Relaxed surfaces of Nb4S16Pd7Mo8Se8 (R3m)

Miller indices refer to the conventional cell with roughly a = 6.6 Å, c = 63.3 Å. A slab's termination, or an adsorbate's site, needn't be the most stable one. Unless it was free, the lattice is the bulk crystal's, which may come from another functional.

A (0001) slab (8 Mo, 4 Nb, 7 Pd, 16 S and 8 Se atoms), relaxed in RPBE with the first 20 atoms held:
43
Lattice="6.7151 0 0 -3.3576 5.8155 0 0 0 33.6338" pbc="T T F"
Pd 0 3.877 6.291
Se 0 0 7.728
Se 3.358 0.094 7.689
Se 1.76 2.861 7.689
Se 4.955 2.861 7.689
Mo 1.665 0.961 9.41
Mo 5.05 0.961 9.41
Mo 0 3.877 9.351
Mo 3.358 3.893 9.41
S 0 0 10.921
S -1.657 2.92 10.897
S 1.657 2.92 10.897
S 0 5.791 10.897
Pd 3.358 0.103 13.272
Pd 1.768 2.856 13.272
Pd 4.947 2.856 13.272
S 0 3.877 14.72
S 1.609 0.929 14.767
S 5.106 0.929 14.767
S 3.358 3.957 14.767
Nb 3.358 0.05 16.309
Nb 1.722 2.883 16.309
Nb 4.993 2.883 16.309
Nb 0 0 16.378
S 0 3.877 17.754
S 1.664 0.961 17.945
S 5.051 0.961 17.945
S 3.358 3.894 17.945
Pd -1.497 3.013 19.422
Pd 1.497 3.013 19.422
Pd 0 5.606 19.422
S 0 0 21.802
S -1.67 2.913 21.775
S 1.67 2.913 21.775
S 0 5.805 21.775
Mo 1.679 0.969 23.296
Mo 5.036 0.969 23.296
Mo 0 3.877 23.309
Mo 3.358 3.877 23.296
Se 0 0 24.977
Se 3.358 0.004 24.974
Se 1.682 2.906 24.974
Se 5.033 2.906 24.974

A (0001) slab with O added as an adsorbate (8 Mo, 4 Nb, 1 O, 7 Pd, 16 S and 8 Se atoms), relaxed in RPBE with the first 23 atoms held:
44
Lattice="6.7151 0 0 -3.3576 5.8155 0 0 0 33.6338" pbc="T T F"
Se 0 0 6.157
Se 3.358 0.004 6.16
Se 1.682 2.906 6.16
Se 5.033 2.906 6.16
Mo 1.679 0.969 7.838
Mo 5.036 0.969 7.838
Mo 0 3.877 7.825
Mo 3.358 3.877 7.838
S 0 0 9.332
S -1.67 2.913 9.358
S 1.67 2.913 9.358
S 0 5.805 9.358
Pd -1.497 3.013 11.712
Pd 1.497 3.013 11.712
Pd 0 5.606 11.712
S 1.664 0.961 13.189
S 5.051 0.961 13.189
S 3.358 3.894 13.189
S 0 3.877 13.38
Nb 0 0 14.755
Nb 3.358 0.05 14.825
Nb 1.722 2.883 14.825
Nb 4.993 2.883 14.825
S 1.611 0.93 16.369
S 5.104 0.93 16.369
S 0 3.877 16.41
S 3.358 3.956 16.369
Pd 3.358 0.099 17.868
Pd 1.764 2.858 17.868
Pd 4.951 2.858 17.868
S -1.652 2.923 20.239
S 1.652 2.923 20.239
S 0 5.784 20.239
S 0 0 20.288
Mo 1.717 0.992 21.739
Mo 4.998 0.992 21.739
Mo 3.358 3.832 21.739
Mo 0 3.877 21.807
Se 0 0 23.305
Se 3.358 0.097 23.483
Se 1.762 2.859 23.483
Se 4.953 2.859 23.483
Pd 0 3.877 24.868
O 0 0 24.98

A (0001) slab with O added as an adsorbate (8 Mo, 4 Nb, 1 O, 7 Pd, 16 S and 8 Se atoms), relaxed in RPBE with the first 20 atoms held:
44
Lattice="6.7151 0 0 -3.3576 5.8155 0 0 0 33.6338" pbc="T T F"
Pd 0 3.877 6.291
Se 0 0 7.728
Se 3.358 0.094 7.689
Se 1.76 2.861 7.689
Se 4.955 2.861 7.689
Mo 1.665 0.961 9.41
Mo 5.05 0.961 9.41
Mo 0 3.877 9.351
Mo 3.358 3.893 9.41
S 0 0 10.921
S -1.657 2.92 10.897
S 1.657 2.92 10.897
S 0 5.791 10.897
Pd 3.358 0.103 13.272
Pd 1.768 2.856 13.272
Pd 4.947 2.856 13.272
S 0 3.877 14.72
S 1.609 0.929 14.767
S 5.106 0.929 14.767
S 3.358 3.957 14.767
Nb 3.358 0.05 16.31
Nb 1.722 2.883 16.31
Nb 4.993 2.883 16.31
Nb 0 0 16.379
S 0 3.877 17.752
S 1.663 0.96 17.947
S 5.052 0.96 17.947
S 3.357 3.895 17.947
Pd -1.497 3.013 19.419
Pd 1.495 3.014 19.42
Pd 0 5.605 19.419
S -1.666 2.919 21.772
S 1.661 2.918 21.771
S -0.003 5.8 21.772
S 6.712 0.002 21.858
Mo 1.722 0.998 23.299
Mo 4.988 0.998 23.299
Mo 3.355 3.826 23.299
Mo -0.003 3.879 23.324
Se 6.712 0.002 24.874
Se 3.355 0.008 25.001
Se 1.682 2.906 25.001
Se 5.028 2.907 25.001
O 6.713 0.001 26.538

A (0001) slab with O added as an adsorbate (8 Mo, 4 Nb, 1 O, 7 Pd, 16 S and 8 Se atoms), relaxed in RPBE with the first 23 atoms held:
44
Lattice="6.7151 0 0 -3.3576 5.8155 0 0 0 33.6338" pbc="T T F"
Se 0 0 6.157
Se 3.358 0.004 6.16
Se 1.682 2.906 6.16
Se 5.033 2.906 6.16
Mo 1.679 0.969 7.838
Mo 5.036 0.969 7.838
Mo 0 3.877 7.825
Mo 3.358 3.877 7.838
S 0 0 9.332
S -1.67 2.913 9.358
S 1.67 2.913 9.358
S 0 5.805 9.358
Pd -1.497 3.013 11.712
Pd 1.497 3.013 11.712
Pd 0 5.606 11.712
S 1.664 0.961 13.189
S 5.051 0.961 13.189
S 3.358 3.894 13.189
S 0 3.877 13.38
Nb 0 0 14.755
Nb 3.358 0.05 14.825
Nb 1.722 2.883 14.825
Nb 4.993 2.883 14.825
S 1.611 0.929 16.368
S 5.104 0.929 16.368
S 0 3.878 16.421
S 3.358 3.958 16.364
Pd 3.358 0.118 17.88
Pd 1.785 2.854 17.865
Pd 4.931 2.854 17.865
S 1.692 2.908 20.232
S 5.029 2.909 20.232
S 0.003 5.81 20.26
S 3.36 5.801 20.251
Mo 0.003 3.825 21.738
Mo 1.638 0.983 21.756
Mo 5.083 0.983 21.756
Mo 3.361 3.876 21.76
Se 0.003 5.792 23.302
Se -1.661 2.888 23.483
Se 1.667 2.888 23.482
Se -3.355 5.814 23.458
O 0.001 5.619 24.997
Pd 0.004 3.227 25.353

A (0001) slab with O added as an adsorbate (8 Mo, 4 Nb, 1 O, 7 Pd, 16 S and 8 Se atoms), relaxed in RPBE with the first 20 atoms held:
44
Lattice="6.7151 0 0 -3.3576 5.8155 0 0 0 33.6338" pbc="T T F"
Pd 0 3.877 6.291
Se 0 0 7.728
Se 3.358 0.094 7.689
Se 1.76 2.861 7.689
Se 4.955 2.861 7.689
Mo 1.665 0.961 9.41
Mo 5.05 0.961 9.41
Mo 0 3.877 9.351
Mo 3.358 3.893 9.41
S 0 0 10.921
S -1.657 2.92 10.897
S 1.657 2.92 10.897
S 0 5.791 10.897
Pd 3.358 0.103 13.272
Pd 1.768 2.856 13.272
Pd 4.947 2.856 13.272
S 0 3.877 14.72
S 1.609 0.929 14.767
S 5.106 0.929 14.767
S 3.358 3.957 14.767
Nb 3.358 0.053 16.314
Nb 1.725 2.881 16.314
Nb 4.99 2.881 16.314
Nb 0 0 16.38
S 0 3.877 17.746
S 1.663 0.96 17.951
S 5.052 0.96 17.951
S 3.358 3.895 17.951
Pd -1.485 3.02 19.417
Pd 1.485 3.02 19.417
Pd 0 5.591 19.417
S 0 0 21.826
S -1.573 2.969 21.77
S 1.573 2.969 21.77
S 0 5.694 21.77
O 3.358 1.938 23.321
Mo 1.611 0.93 23.37
Mo 5.104 0.93 23.37
Mo 0 3.877 23.351
Mo 3.358 3.955 23.37
Se 0 0 25.113
Se -1.596 2.955 25.087
Se 1.596 2.955 25.087
Se 0 5.72 25.087

A (0001) slab with O2H added as an adsorbate (1 H, 8 Mo, 4 Nb, 2 O, 7 Pd, 16 S and 8 Se atoms), relaxed in RPBE with the first 23 atoms held:
46
Lattice="6.7151 0 0 -3.3576 5.8155 0 0 0 33.6338" pbc="T T F"
Se 0 0 6.157
Se 3.358 0.004 6.16
Se 1.682 2.906 6.16
Se 5.033 2.906 6.16
Mo 1.679 0.969 7.838
Mo 5.036 0.969 7.838
Mo 0 3.877 7.825
Mo 3.358 3.877 7.838
S 0 0 9.332
S -1.67 2.913 9.358
S 1.67 2.913 9.358
S 0 5.805 9.358
Pd -1.497 3.013 11.712
Pd 1.497 3.013 11.712
Pd 0 5.606 11.712
S 1.664 0.961 13.189
S 5.051 0.961 13.189
S 3.358 3.894 13.189
S 0 3.877 13.38
Nb 0 0 14.755
Nb 3.358 0.05 14.825
Nb 1.722 2.883 14.825
Nb 4.993 2.883 14.825
S 1.61 0.929 16.366
S 5.106 0.929 16.366
S 0 3.877 16.413
S 3.358 3.957 16.366
Pd 3.359 0.102 17.852
Pd 1.765 2.859 17.85
Pd 4.95 2.857 17.851
S 0.002 0.004 20.207
S -1.654 2.923 20.243
S 1.655 2.927 20.241
S 0.004 5.792 20.244
Mo 1.668 0.964 21.712
Mo 5.052 0.963 21.715
Mo 3.359 3.899 21.71
Mo -0.001 3.884 21.803
Se 0.004 0.002 23.402
Se 3.358 0.106 23.449
Se 1.758 2.866 23.431
Se 4.955 2.866 23.441
Pd -0.008 3.868 24.882
O 0.207 3.69 26.896
O -0.82 4.438 27.558
H -1.379 3.724 27.929
